Relaxed structures: amorphous SiO2/HfO2 with an oxide layer of 75% Ba and 25% Be

Each slab has the added oxide between SiO2 below and HfO2 above. Learned potentials melted, quenched and relaxed it. DFT then relaxed only its middle, for up to 12 steps.

A slab (Ba6Be2Hf24O104Si24), relaxed in r2SCAN:
160
Lattice="10.5 0 0 0 10.5 0 0 0 29" pbc="T T F"
O 5.676 0.878 5.019
O 5.989 3.707 5.151
O 4.788 8.552 5.235
O 7.83 5.786 5.426
O 5.156 6.067 5.781
Si 5.198 10.013 5.838
Si 5.959 2.256 5.901
Si 6.423 5.077 5.927
O -0.001 6.681 5.874
O 2.629 6.923 5.913
Si 4.192 7.309 6.141
O 2.158 2.069 6.295
O 1.403 4.589 6.29
Si 8.938 6.659 6.281
O 8.448 8.192 6.274
O 8.978 0.225 6.509
O 7.445 2.252 6.524
O 3.774 10.405 6.507
Si 1.363 6.176 6.614
O 10.113 2.678 6.817
O 6.44 9.789 6.859
O 4.737 2.256 7.001
Si 1.163 3.161 6.977
Si 3.377 1.341 7.091
Si 8.837 1.728 7.122
Si 8.029 9.513 7.067
O 6.666 4.734 7.521
O 4.245 7.67 7.738
O 8.926 6.031 7.792
O 1.363 6.406 8.241
O 6.693 7.176 8.362
O 1.645 3.34 8.533
Si 7.486 5.762 8.475
O 2.813 1.052 8.588
O 8.643 1.626 8.729
O 8.263 9.516 8.677
Si 5.213 7.354 8.979
Si 2.474 2.412 9.567
O 4.794 5.894 9.647
Si 8.477 0.304 9.665
Si 1.012 6.468 9.78
O 7.695 5.265 9.978
O 3.463 3.627 10.138
O 0.272 7.844 10.153
O 5.474 8.35 10.238
O 0.217 5.174 10.331
O 9.821 10.303 10.446
O 2.478 6.379 10.453
Si 3.631 5.219 10.555
O 7.313 0.535 10.726
O 1.704 1.773 10.841
O 8.252 8.224 10.94
Si 9.775 8.779 11.028
Si 6.694 8.098 11.376
O 4.849 0.87 11.632
Si 7.514 5.269 11.619
Si 10.442 4.901 11.904
Si 6.322 0.418 12.036
O 6.584 6.598 11.951
Ba 3.212 9.612 12.149
O 10.433 3.297 12.167
O 6.985 3.93 12.209
O 3.738 5.173 12.185
Si 1.057 2.107 12.318
O 9.027 5.572 12.285
O 6.321 9.261 12.418
O 10.35 8.784 12.526
O 1.093 5.598 12.815
O 0.247 0.845 12.898
O 2.206 2.534 13.321
Ba 4.958 3.024 13.316
O 6.836 1.108 13.372
Si 2.668 5.662 13.375
O 2.986 7.197 13.719
Si 0.058 9.928 13.745
O 1.447 9.468 14.381
Ba 8.638 2.48 14.472
O 4.149 9.85 14.523
O 2.756 4.654 14.602
Be 2.097 3.26 14.711
O 9.292 9.953 14.669
Ba 9.937 6.932 15.082
Hf 3.069 8.461 15.304
Ba 6.78 9.513 15.315
O 5.975 4.047 15.451
O 7.534 7.085 15.612
O 8.848 4.675 15.78
O 1.587 2.576 15.954
Hf 7.13 5.318 16.347
O 4.644 7.69 16.285
O 1.612 7.657 16.605
O 7.768 1.549 16.842
Ba 5.009 2.497 17.304
Hf 1.444 2.706 17.865
O 2.946 4.075 17.995
O 6.538 9.27 18.024
O 10.196 3.804 18.13
O 7.149 3.862 18.112
Hf 5.059 7.896 18.144
O 3.34 9.272 18.128
Hf 8.639 2.372 18.303
O 6.237 6.264 18.284
O 10.488 1.208 18.43
Hf 1.74 7.928 18.504
O 10.163 8.519 18.566
O 2.696 1.415 18.695
O 3.522 6.846 19.044
Be 8.992 7.784 19.312
O 5.221 1.022 19.525
O 1.176 6.248 19.477
O 8.682 6.3 19.508
O 8.326 0.939 19.709
Hf 3.095 5.012 19.683
Hf 6.867 5.015 19.696
Hf 6.684 10.233 19.727
Hf 10.097 10.225 19.689
Hf 3.468 10.491 19.722
Hf 10.216 4.94 19.777
O 4.99 4.236 20.131
O 1.532 9.421 20.136
O 1.451 3.766 20.244
O 8.438 8.923 20.246
O 5.038 8.971 20.235
O 8.504 3.751 20.26
O 3.238 5.011 21.874
O 6.735 5.014 21.874
O 10.229 5.015 21.875
O 3.237 10.261 21.875
O 6.737 10.264 21.876
O 10.229 10.266 21.876
O 3.241 2.485 22.067
O 6.742 2.487 22.072
O 10.241 2.489 22.072
O 3.242 7.735 22.068
O 6.742 7.738 22.072
O 10.24 7.739 22.072
Hf 1.491 3.601 22.359
Hf 4.991 3.602 22.359
Hf 8.49 3.605 22.361
Hf 1.492 8.851 22.359
Hf 4.992 8.852 22.36
Hf 8.49 8.855 22.363
Hf 3.241 1.016 23.459
Hf 6.741 1.017 23.462
Hf 10.24 1.019 23.461
Hf 3.242 6.265 23.457
Hf 6.742 6.265 23.461
Hf 10.24 6.268 23.46
O 1.488 4.972 23.827
O 4.991 4.971 23.83
O 8.486 4.975 23.834
O 1.488 10.222 23.829
O 4.992 10.222 23.831
O 8.486 10.226 23.836
O 1.494 2.163 23.885
O 4.989 2.164 23.886
O 8.492 2.167 23.887
O 1.494 7.413 23.885
O 4.991 7.413 23.886
O 8.493 7.416 23.888

A slab (Ba6Be2Hf24O104Si24), relaxed in r2SCAN:
160
Lattice="10.5 0 0 0 10.5 0 0 0 29" pbc="T T F"
O 1.223 1.496 5.296
O 0.797 4.043 5.289
O 8.543 4.627 5.265
O 10.306 6.548 5.287
O 5.775 4.204 5.526
O 3.434 2.932 5.58
O 0.224 9.252 5.625
Si 10.056 5 5.769
Si 1.808 2.898 5.905
Si 1.114 0.074 6.077
Si 7.151 4.893 6.089
O 6.842 6.506 6.121
O 2.092 7.518 6.117
O 2.669 10.062 6.13
Si 0.482 7.724 6.169
O 4.549 8.046 6.427
Si 4.738 3.371 6.483
Si 3.081 8.616 6.765
Si 5.918 7.465 7.058
O 5.706 2.26 7.253
O 0.391 0.531 7.445
O 10.038 4.964 7.4
O 1.788 3.089 7.542
O 7.397 4.171 7.535
O 6.677 8.809 7.54
O 8.363 1.619 7.63
O 4.088 4.281 7.679
O 0.072 7.45 7.744
Si 7.131 2.637 8.02
Si 9.507 0.617 8.253
O 2.691 8.867 8.33
Si 2.647 4.184 8.415
O 1.87 5.605 8.404
Si 0.286 5.98 8.425
O 5.611 6.534 8.35
O 8.942 9.605 8.357
Si 7.537 9.067 8.885
O 6.937 2.628 9.629
O 6.665 10.244 9.609
O 4.366 1.251 9.652
O 9.836 0.952 9.8
Si 6.2 6.713 9.846
O 7.455 7.782 9.838
O 3.119 3.723 9.891
O 10.289 5.918 9.961
O 1.838 1.516 10.288
Ba 1.603 9.266 10.317
Si 5.381 0.259 10.421
O 6.885 5.39 10.405
Si 3.274 2.173 10.465
O 5.013 7.111 10.886
Si 6.987 2.385 11.227
O 4.483 9.637 11.174
Si 9.565 0.9 11.399
Be 1.052 2.318 11.389
O 0.741 3.824 11.44
Si 10.437 5.232 11.467
O 6.027 1.144 11.626
O 8.475 2.036 11.672
O 9.173 9.837 11.781
O 3.551 2.384 12.024
O 8.899 4.911 12.011
Si 7.277 5.094 11.955
Si 4.542 8.196 12.035
O 6.55 3.635 12.137
O 0.336 1.281 12.28
Ba 3.277 4.882 12.544
O 3.023 7.916 12.453
O 0.629 6.155 12.567
O 6.709 6.036 13.069
O 5.511 8.37 13.293
Si 8.767 9.632 13.353
O 7.761 0.37 13.643
Ba 4.338 0.604 13.782
O 8.121 8.232 13.806
Be 6.669 7.387 13.873
O 10.011 9.685 14.421
Ba 9.811 4.395 14.575
Ba 1.595 7.641 14.775
O 3.76 2.996 14.923
O 6.402 2.12 15.036
O 1.927 4.988 14.966
Si 7.66 1.124 15.096
O 9.086 1.819 15.425
O 6.784 7.088 15.522
O 1.194 2.587 15.648
Si 2.447 3.642 15.681
Hf 0.299 0.639 15.831
O 2.117 10.286 15.837
Hf 8.532 8.281 15.927
O 9.759 6.77 15.986
O 7.426 10.331 16.078
O 4.669 0.566 16.39
Hf 5.061 2.637 16.525
O 6.142 4.317 16.994
O 9.956 9.468 16.974
O 3.171 3.914 17.145
O 4.145 6.588 17.245
Hf 6.134 6.379 17.281
O 7.181 8.406 17.628
Hf 2.919 0.239 17.748
Hf 6.079 10.357 17.683
O 0.747 0.974 17.758
O 6.611 1.881 17.87
O 4.175 9.28 18.172
O 3.963 1.88 18.308
Ba 0.072 5.823 18.42
O 1.669 8.003 18.398
O 7.745 5.661 18.46
Hf 7.187 3.718 18.738
Hf 3.571 7.35 18.938
Hf 0.184 9.341 18.87
O 9.199 3.364 19.072
Hf 3.489 3.695 19.203
O 5.633 7.111 19.274
Hf 0.077 1.977 19.366
O 9.304 7.991 19.414
O 2.6 5.546 19.536
O 1.715 3.029 19.57
O 6.24 9.955 19.614
O 1.925 10.437 19.624
O 9.423 0.265 19.702
O 5.511 4.203 19.68
Hf 7.306 8.168 19.654
O 0.408 1.463 21.312
O 3.915 1.459 21.306
O 7.42 1.46 21.307
O 0.418 6.715 21.32
O 3.924 6.714 21.312
O 7.419 6.713 21.316
O 0.415 4.189 21.51
O 3.919 4.186 21.497
O 7.418 4.185 21.506
O 0.413 9.435 21.512
O 3.914 9.434 21.506
O 7.418 9.432 21.508
Hf 5.667 0.048 21.789
Hf 2.164 0.052 21.795
Hf 9.164 0.052 21.796
Hf 2.169 5.305 21.796
Hf 5.668 5.303 21.794
Hf 9.166 5.304 21.802
Hf 0.414 2.716 22.896
Hf 3.917 2.717 22.888
Hf 7.415 2.712 22.893
Hf 0.415 7.968 22.906
Hf 3.917 7.965 22.899
Hf 7.416 7.965 22.902
O 2.164 1.424 23.263
O 5.667 1.42 23.258
O 9.162 1.421 23.269
O 2.169 3.865 23.318
O 5.663 3.862 23.319
O 9.164 3.863 23.326
O 2.174 6.673 23.271
O 5.667 6.67 23.272
O 9.165 6.672 23.278
O 2.166 9.116 23.326
O 5.666 9.114 23.322
O 9.164 9.116 23.33

A slab (Ba6Be2Hf24O104Si24), relaxed in r2SCAN:
160
Lattice="10.5 0 0 0 10.5 0 0 0 29" pbc="T T F"
O 4.267 8.167 5.129
O 5.078 5.465 5.183
O 4.216 2.88 5.258
O 3.462 0.288 5.372
O 9.48 2.924 5.569
O 6.843 3.628 5.622
O 1.594 2.156 5.652
Si 5.203 6.975 5.808
O 1.657 8.867 5.768
Si 3.172 1.799 5.929
Si 5.261 3.991 5.883
O 6.788 7.422 5.911
Si 3.259 9.254 5.88
O 10.28 0.239 6.005
O 8.656 5.58 6.092
O 9.494 8.159 6.141
Si 0.085 1.847 6.201
Si 8.335 3.964 6.196
Si 0.212 9.227 6.492
Si 8.275 7.118 6.573
O 4.516 6.729 7.248
O 3.715 9.208 7.45
O 3.427 1.845 7.54
O 4.916 3.97 7.495
O 0.013 2.103 7.802
O 8.313 3.641 7.777
O 0.502 9.185 8.11
O 8.092 7.309 8.193
Si 3.869 7.798 8.248
Si 4.4 2.756 8.468
Si 9.313 2.744 8.67
O 2.362 7.375 8.676
O 5.733 1.923 8.863
O 8.386 1.492 9.158
Si 1.468 8.641 9.273
O 4.827 8.102 9.543
O 6.633 10.09 9.633
Si 6.893 1.202 9.686
O 3.645 3.326 9.742
Si 7.949 6.658 9.677
O 9.813 3.681 9.862
O 7.372 5.113 9.949
O 2.469 9.652 10.119
O 9.39 6.215 10.348
Si 5.998 8.821 10.393
O 7.158 7.702 10.611
O 0.606 8.344 10.642
Si 8.802 4.67 10.673
O 6.88 1.711 11.218
Si 3.474 3.919 11.284
O 3.675 5.531 11.329
Si 1.635 9.366 11.553
Ba 1.059 5.856 11.831
O 5.546 9.189 11.947
O 0.973 0.258 11.981
O 2.082 3.577 11.952
O 4.733 3.204 12.104
O 8.908 4.275 12.19
Si 6.011 2.351 12.437
O 2.261 8.49 12.725
O 10.085 2.296 13.033
Ba 4.366 6.948 13.211
O 5.572 1.028 13.313
O 7.028 3.261 13.276
Si 5.966 9.967 13.343
Si 0.54 1.02 13.351
Si 8.706 3.106 13.504
O 9.132 6.977 13.501
O 7.59 9.721 13.606
Be 7.896 7.748 13.828
O 10.052 10.374 14.079
O 1.687 1.28 14.409
O 0.73 5.81 14.408
O 6.692 7.23 14.5
O 8.301 1.786 14.586
O 9.017 4.315 14.65
Si 9.623 5.871 14.609
O 5.16 9.391 14.604
Si 8.567 0.197 14.66
Ba 0.8 8.337 15.491
Ba 1.513 3.61 15.619
Ba 6.248 4.493 15.696
Ba 3.67 0.68 15.853
O 9.283 6.554 16.006
O 4.185 3.091 16.105
O 4.527 6.843 16.086
O 8.378 9.972 16.065
Hf 5.92 8.199 16.182
O 2.228 1.968 17.637
O 7.309 7.826 17.599
O 2.233 8.03 17.622
O 10.19 1.503 17.708
O 7.743 4.788 17.839
O 10.277 4.755 17.814
O 2.515 4.946 17.821
O 10.011 8.468 17.832
O 4.904 8.924 17.814
O 7.667 1.53 17.94
O 5.029 4.944 17.916
Hf 3.89 3.166 18.142
Hf 3.735 6.632 18.096
Hf 9.081 6.555 18.075
Hf 9.083 10.341 18.074
O 4.656 1.161 18.233
Hf 9.071 3.139 18.343
Be 4.187 10.261 18.968
Hf 1.289 1.445 19.301
Hf 1.182 8.416 19.296
Hf 6.327 1.372 19.449
Hf 1.204 4.89 19.39
Hf 6.424 4.961 19.414
Hf 6.381 8.417 19.43
O 0.08 6.642 19.49
O 5.248 6.768 19.532
O 0.151 10.231 19.458
O 5.391 3.17 19.604
O 2.717 10.166 19.645
O 0.078 3.109 19.698
O 7.892 10.026 19.668
O 7.854 6.644 19.81
O 2.588 6.659 19.835
O 2.628 3.195 19.857
O 7.873 3.217 19.917
O 5.376 10.101 19.981
O 1.497 1.407 21.495
O 6.746 1.404 21.496
O 1.496 4.905 21.497
O 6.744 4.907 21.497
O 1.496 8.406 21.494
O 6.747 8.402 21.494
O 4.024 1.407 21.696
O 9.276 1.403 21.695
O 4.024 4.909 21.695
O 9.274 4.901 21.696
O 4.025 8.407 21.693
O 9.275 8.404 21.693
Hf 2.914 3.157 21.98
Hf 8.163 3.152 21.981
Hf 2.913 6.658 21.98
Hf 8.164 6.653 21.98
Hf 2.914 10.156 21.98
Hf 8.165 10.155 21.98
Hf 0.252 1.402 23.083
Hf 5.499 1.405 23.082
Hf 0.25 4.901 23.083
Hf 5.499 4.906 23.084
Hf 0.249 8.402 23.081
Hf 5.502 8.405 23.082
O 1.548 3.154 23.453
O 4.354 3.159 23.508
O 6.794 3.154 23.452
O 9.606 3.152 23.508
O 1.548 6.656 23.454
O 4.357 6.659 23.507
O 6.798 6.657 23.454
O 9.607 6.653 23.505
O 1.548 10.154 23.453
O 4.356 10.155 23.507
O 6.796 10.157 23.452
O 9.606 10.153 23.507

A slab (Ba6Be2Hf24O104Si24), relaxed in r2SCAN:
160
Lattice="10.5 0 0 0 10.5 0 0 0 29" pbc="T T F"
O 6.141 0.869 5.134
O 5.346 5.989 5.313
O 4.824 8.987 5.255
O 8.602 1.873 5.421
O 6.362 3.542 5.361
O 3.577 0.885 5.755
Si 7.016 2.098 5.761
Si 4.957 0.007 5.862
O 0.947 1.643 5.895
O 10.083 3.88 5.884
O 9.335 6.486 5.945
Si 5.143 7.518 5.922
O 1.465 5.712 5.989
Si 9.977 2.309 6.23
Si 5.979 4.816 6.291
Si 10.425 5.354 6.441
O 6.708 7.78 6.403
O 1.809 9.721 6.547
Si 2.174 0.802 6.575
Si 7.979 6.825 6.821
O 3.753 7.246 6.785
O 7.331 5.355 7.01
Si 2.366 6.455 7.139
O 6.782 2.084 7.374
O 5.356 10.391 7.46
O 5.014 4.557 7.571
O 1.222 7.476 7.685
O 9.706 1.882 7.777
Si 1.21 9.049 7.894
O 10.347 5.186 8.056
O 8.545 7.534 8.14
Si 6.513 0.741 8.231
O 2.41 1.189 8.171
O 10.334 9.829 8.17
O 7.905 10.429 8.25
O 2.702 5.34 8.267
Si 9.359 0.531 8.611
Si 4.13 4.897 8.887
O 2.119 9.348 9.232
Si 2.363 0.415 9.594
O 6.099 1.435 9.637
O 4.146 3.413 9.64
Si 10.287 5.472 9.633
O 4.771 6.089 9.787
Si 8.745 7.298 9.756
O 10.433 7.095 9.905
O 8.645 5.579 9.995
O 9.337 1.058 10.146
O 3.801 0.668 10.209
Si 4.696 1.997 10.26
O 0.707 4.544 10.555
O 1.32 0.913 10.689
O 8.15 8.27 10.798
Si 10.374 1.117 11.444
Si 4.466 6.453 11.37
Ba 7.391 3.786 11.627
O 4.993 2.23 11.796
O 2.982 6.843 11.772
O 10.392 2.661 12.044
O 4.783 4.949 12.038
Ba 0.831 8.205 12.111
Si 0.788 4.043 12.158
O 5.371 7.494 12.239
O 10.026 10.474 12.461
O 2.355 3.815 12.586
O 0.126 5.264 12.966
Si 3.764 4.421 13.209
Ba 7.572 9.198 13.227
Si 5.014 1.707 13.369
O 6.534 1.322 13.607
O 8.096 4.934 13.588
O 9.419 7.374 13.812
O 3.892 0.7 13.875
Hf 4.111 7.486 13.92
O 4.598 3.224 13.977
Si 9.399 5.769 14.03
O 2.673 8.799 14.075
O 3.529 5.579 14.304
Be 3.079 10.174 14.752
O 0.334 3.219 14.989
O 5.379 8.088 15.188
Ba 7.832 2.775 15.401
O 9.768 5.472 15.605
Ba 2.683 2.674 15.757
Ba 0.291 8.771 15.775
O 9.256 0.382 15.877
O 2.443 0.039 16.077
Si 10.467 4.112 16.26
Be 5.47 8.137 16.789
O 1.274 4.524 17.138
O 9.58 3.202 17.309
O 7.381 4.55 17.451
O 6.799 7.478 17.501
O 4.908 9.451 17.537
O 4.224 4.417 17.647
O 4.25 7.001 17.639
O 1.258 7.214 17.61
Hf 9.507 0.871 17.723
O 4.252 1.562 17.829
O 1.022 1.788 17.798
O 7.515 1.807 17.769
Hf 2.473 0.439 18.113
Hf 5.899 5.59 18.096
Hf 2.606 5.747 18.102
O 0.398 9.835 18.197
Hf 6.136 0.408 18.384
O 8.066 9.919 18.361
Hf 7.944 3.397 19.143
Hf 4.24 3.036 19.331
Hf 0.631 3.213 19.329
Hf 0.87 8.21 19.279
Hf 7.638 8.206 19.257
Hf 4.373 8.313 19.317
O 2.68 9.412 19.362
O 2.437 4.254 19.481
O 6.013 4.214 19.576
O 9.592 4.43 19.596
O 9.497 7.481 19.624
O 9.513 1.814 19.697
O 2.578 1.7 19.803
O 5.863 1.696 19.84
O 2.596 6.928 19.785
O 5.974 6.874 19.788
O 6 9.462 19.806
O 0.763 2.9 21.436
O 4.256 2.902 21.434
O 7.764 2.899 21.433
O 0.762 8.149 21.431
O 7.764 8.15 21.428
O 4.256 8.152 21.431
O 0.766 0.373 21.625
O 4.264 0.377 21.625
O 7.766 0.374 21.627
O 0.767 5.622 21.627
O 4.264 5.625 21.626
O 7.766 5.623 21.62
Hf 2.514 1.494 21.918
Hf 6.016 1.491 21.917
Hf 9.517 1.491 21.918
Hf 2.514 6.742 21.917
Hf 6.017 6.741 21.912
Hf 9.517 6.74 21.913
Hf 0.766 4.156 23.02
Hf 4.264 4.159 23.017
Hf 7.767 4.157 23.013
Hf 0.765 9.405 23.015
Hf 4.264 9.408 23.015
Hf 7.766 9.404 23.014
O 2.516 0.058 23.445
O 6.015 0.055 23.443
O 9.516 0.054 23.445
O 2.514 2.866 23.39
O 6.014 2.867 23.385
O 9.516 2.864 23.389
O 2.517 5.308 23.447
O 6.018 5.307 23.441
O 9.514 5.307 23.442
O 2.512 8.116 23.386
O 6.015 8.115 23.38
O 9.514 8.113 23.383

A slab (Ba6Be2Hf24O104Si24), relaxed in r2SCAN:
160
Lattice="10.5 0 0 0 10.5 0 0 0 29" pbc="T T F"
O 1.266 4.502 5.133
O 0.423 7.21 5.241
O 9.204 5.132 5.31
O 2.024 1.841 5.458
O 6.231 4.824 5.497
O 1.295 9.807 5.526
O 7.524 7.031 5.566
O 6.347 9.361 5.647
Si 0.225 5.643 5.697
O 9.134 9.117 5.681
O 3.734 3.728 5.842
Si 7.704 5.474 5.904
Si 2.143 3.384 5.962
Si 0.193 8.676 5.966
O 3.873 10.435 6.05
Si 7.675 8.526 6.128
Si 2.305 0.413 6.192
Si 4.957 4.532 6.526
Si 5.14 9.681 6.723
O 4.251 5.845 7.164
O 0.579 5.734 7.291
O 1.551 3.405 7.503
O 7.866 5.01 7.453
O 4.654 8.32 7.462
O 0.396 8.59 7.558
O 5.615 3.677 7.743
O 2.048 0.667 7.775
O 7.579 8.41 7.753
O 5.914 10.472 7.924
O 7.849 2.363 8.192
Si 7.139 3.821 8.272
Si 4.088 7.032 8.252
O 10.111 0.893 8.358
Si 1.022 4.642 8.415
O 2.556 7.418 8.602
Si 7.001 9.549 8.748
Si 1.189 8.236 8.906
Si 1.07 0.556 8.991
Si 8.802 1.43 9.138
O 10.227 4.714 9.418
O 7.978 0.096 9.471
O 2.186 4.75 9.565
O 4.872 6.635 9.559
O 0.08 7.356 9.695
O 1.322 9.626 9.708
O 7.063 4.324 9.836
O 6.384 8.713 9.996
O 1.432 1.674 10.08
O 9.359 2.138 10.501
Si 10.23 6.001 10.476
Si 5.549 7.527 10.735
Si 0.347 2.117 11.194
Si 1.988 4.692 11.231
O 8.825 5.92 11.198
Si 7.397 5.123 11.275
Ba 4.94 2.707 11.543
O 6.405 6.408 11.518
O 0.954 5.935 11.573
O 4.391 8.193 11.636
O 0.93 3.491 11.746
O 3.349 4.656 11.966
O 4.024 0.348 12.285
O 0.37 1.06 12.405
O 7.314 4.063 12.447
O 8.518 10.367 12.625
Si 4.465 9.401 12.776
O 6.098 9.347 13.116
Si 9.957 0.103 13.37
Si 7.287 10.268 13.692
O 0.168 9.267 13.875
O 4.572 2.826 13.996
O 6.81 1.246 14.088
O 3.717 8.901 14.12
Ba 2.039 6.848 14.313
Ba 2.559 1.108 14.425
Be 5.961 2.451 14.436
Ba 8.805 3.482 14.619
O 9.709 0.882 14.779
O 7.791 9.441 15.025
O 2.317 3.883 15.077
O 6.423 3.383 15.556
Ba 5.739 7.885 15.725
Hf 4.36 3.815 15.844
Hf 9.648 9.374 15.887
O 4.031 5.928 16
O 0.335 7.792 15.99
O 0.14 4.999 16.266
Si 1.326 3.889 16.358
O 3.973 1.874 16.516
O 0.764 2.379 16.581
Ba 6.973 1.126 17.203
O 8.8 8.23 17.381
O 9.443 0.128 17.521
O 2.292 4.372 17.615
Hf 10.372 6.755 17.642
O 5.013 4.311 17.744
O 5.173 9.703 17.694
O 1.952 10.078 17.826
O 1.982 7.032 17.988
O 8.611 5.723 18.119
Hf 3.819 6.066 18.12
Hf 3.766 0.725 18.196
O 5.751 6.909 18.157
Hf 0.545 1.122 18.291
O 7.512 2.951 18.781
Be 7.229 6.426 18.846
O 2.313 1.953 19.025
O 5.147 1.79 19.081
O 10.388 2.81 19.152
O 0.067 7.938 19.328
Hf 8.886 9.184 19.326
Hf 5.675 3.603 19.435
Hf 8.896 4.202 19.417
Hf 2.033 8.662 19.384
Hf 5.585 8.692 19.441
Hf 1.772 3.804 19.506
O 3.789 7.617 19.573
O 7.443 7.765 19.651
O 0.263 5.183 19.834
O 7.183 10.261 19.784
O 3.635 4.82 19.852
O 3.649 10.102 19.928
O 0.11 10.45 19.912
O 7.056 5.172 19.952
O 1.921 3.873 21.543
O 5.425 3.864 21.546
O 8.921 3.868 21.544
O 1.916 9.119 21.543
O 5.422 9.115 21.548
O 8.913 9.118 21.547
O 1.921 1.143 21.745
O 8.919 1.143 21.747
O 1.919 6.395 21.729
O 5.418 6.389 21.737
O 8.916 6.393 21.733
O 5.422 1.14 21.752
Hf 0.168 0.029 22.032
Hf 3.669 0.029 22.039
Hf 7.17 0.026 22.04
Hf 0.168 5.278 22.021
Hf 3.667 5.276 22.027
Hf 7.168 5.274 22.027
Hf 1.921 2.615 23.129
Hf 5.423 2.611 23.134
Hf 8.923 2.614 23.131
Hf 1.917 7.859 23.122
Hf 5.419 7.856 23.127
Hf 8.917 7.857 23.125
O 0.17 3.903 23.494
O 3.668 3.902 23.499
O 7.173 3.901 23.502
O 0.169 6.707 23.549
O 0.164 9.148 23.497
O 3.664 9.147 23.501
O 7.167 9.145 23.507
O 0.172 1.463 23.56
O 3.671 1.463 23.566
O 7.173 1.461 23.568
O 3.666 6.707 23.553
O 7.168 6.705 23.553

A slab (Ba6Be2Hf24O104Si24), relaxed in r2SCAN:
160
Lattice="10.5 0 0 0 10.5 0 0 0 29" pbc="T T F"
O 4.432 2.27 5.125
O 1.666 3.479 5.242
O 6.175 0.134 5.41
O 7.003 2.709 5.543
O 9.395 3.806 5.469
O 8.606 9.774 5.794
Si 5.783 1.675 5.852
Si 3.135 2.977 5.858
O 7.207 5.324 6.085
O 6.801 7.912 6.067
O 0.163 8.031 6.117
Si 0.353 3.848 6.194
Si 7.929 3.869 6.196
Si 7.053 9.508 6.237
O 0.58 0.2 6.351
O 3.737 4.37 6.423
Si 10.016 9.482 6.534
O 2.503 6.864 6.57
O 0.433 5.36 6.81
O 2.725 1.775 6.864
Si 6.63 6.561 6.972
Si 0.928 6.899 7.023
Si 3.577 5.791 7.169
O 0.365 2.667 7.34
O 5.041 6.431 7.261
Si 1.262 1.297 7.353
O 5.627 1.62 7.487
O 8.175 3.65 7.782
O 6.676 9.743 7.81
O 9.646 9.429 8.102
O 7.392 6.573 8.417
Si 6.426 0.661 8.544
O 2.892 5.455 8.601
O 0.65 7.372 8.578
O 1.536 0.612 8.782
O 7.923 1.244 8.807
Si 7.91 2.844 9.184
Si 10.153 8.412 9.26
O 5.455 0.778 9.816
Si 7.619 7.037 9.923
O 6.5 3.121 9.98
Si 3.433 6.128 10.04
O 9.139 7.527 10.114
O 9.114 3.11 10.231
O 3.191 7.741 10.151
O 6.682 8.305 10.234
Si 1.209 0.141 10.282
O 3.837 2.998 10.421
O 1.226 3.396 10.375
O 4.982 5.856 10.43
O 0.414 9.238 10.405
Si 5.275 2.186 10.671
O 7.44 5.838 11
O 2.602 10.284 11.004
O 0.287 1.16 11.123
Si 10.422 2.749 11.071
Si 2.603 3.706 11.182
O 2.63 5.337 11.21
Si 3.365 8.842 11.357
O 4.826 9.449 11.622
Si 6.293 8.791 11.745
Si 5.978 5.827 11.755
O 5.314 1.854 12.199
O 5.947 7.33 12.491
O 7.377 9.612 12.508
O 10.26 3.257 12.613
O 2.359 3.235 12.741
O 2.821 8.315 12.755
O 5.707 4.824 12.935
Ba 0.533 7.808 13.304
Ba 3.021 0.556 13.658
Si 0.997 3.445 13.703
Ba 6.94 2.522 13.877
O 0.9 4.918 14.349
O 8.821 1.182 14.844
O 1.123 2.305 14.827
Ba 4.816 6.66 14.789
Ba 8.146 9.183 14.813
O 0.585 9.916 14.795
O 5.069 0.999 15.014
O 9.769 7.14 15.61
O 2.469 6.89 15.833
Hf 10.375 0.864 15.869
O 3.65 9.503 16.127
Hf 0.733 5.885 16.169
O 7.043 6.905 16.218
Si 4.968 10.49 16.251
O 6.196 9.438 16.389
Be 8.554 6.591 16.569
O 9.297 5.271 17.241
Ba 3.325 2.987 17.347
O 9.403 10.026 17.265
O 1.177 4.449 17.539
O 4.925 0.983 17.555
O 0.91 1.755 17.64
O 8.643 1.957 17.604
O 4.688 6.752 17.606
Hf 3.036 8.116 17.561
O 1.168 7.068 17.882
Hf 6.425 8.033 17.878
O 8.486 7.545 18.059
Hf 9.898 3.391 18.219
Hf 10.285 8.566 18.343
O 1.696 9.536 18.266
O 5.464 4.022 18.527
O 4.575 9.035 18.666
Be 6.685 3.233 18.967
Hf 8.487 0.628 19.097
O 7.973 4.019 19.06
O 6.962 9.779 19.071
Hf 1.289 0.695 19.333
Hf 5.114 0.288 19.398
Hf 4.708 5.642 19.365
Hf 1.455 5.657 19.407
Hf 8.564 5.876 19.368
O 3.05 4.495 19.453
O 3.191 1.352 19.698
O 6.661 1.819 19.734
O 6.588 6.747 19.678
O 10.087 9.93 19.746
O 10.116 1.957 19.83
O 10.26 4.634 19.778
O 3.065 7.069 19.75
O 10.194 7.148 19.899
O 1.402 0.63 21.48
O 4.904 0.634 21.48
O 8.41 0.63 21.481
O 1.401 5.88 21.481
O 4.9 5.882 21.479
O 8.41 5.881 21.481
O 1.402 3.158 21.676
O 4.899 3.161 21.673
O 8.399 3.158 21.678
O 1.399 8.408 21.68
O 4.898 8.41 21.676
O 8.396 8.407 21.679
Hf 3.15 2.046 21.963
Hf 6.648 2.048 21.965
Hf 10.151 2.045 21.964
Hf 3.148 7.297 21.965
Hf 6.647 7.297 21.966
Hf 10.148 7.295 21.966
Hf 1.402 4.631 23.065
Hf 4.899 4.632 23.064
Hf 8.403 4.632 23.065
Hf 1.399 9.882 23.066
Hf 4.899 9.883 23.065
Hf 8.4 9.881 23.065
O 3.149 0.677 23.436
O 6.651 0.677 23.435
O 10.151 0.675 23.438
O 3.149 5.928 23.438
O 6.651 5.926 23.435
O 10.152 5.926 23.44
O 3.151 3.486 23.49
O 6.647 3.487 23.489
O 10.151 3.486 23.488
O 3.15 8.737 23.491
O 6.645 8.736 23.493
O 10.147 8.735 23.49
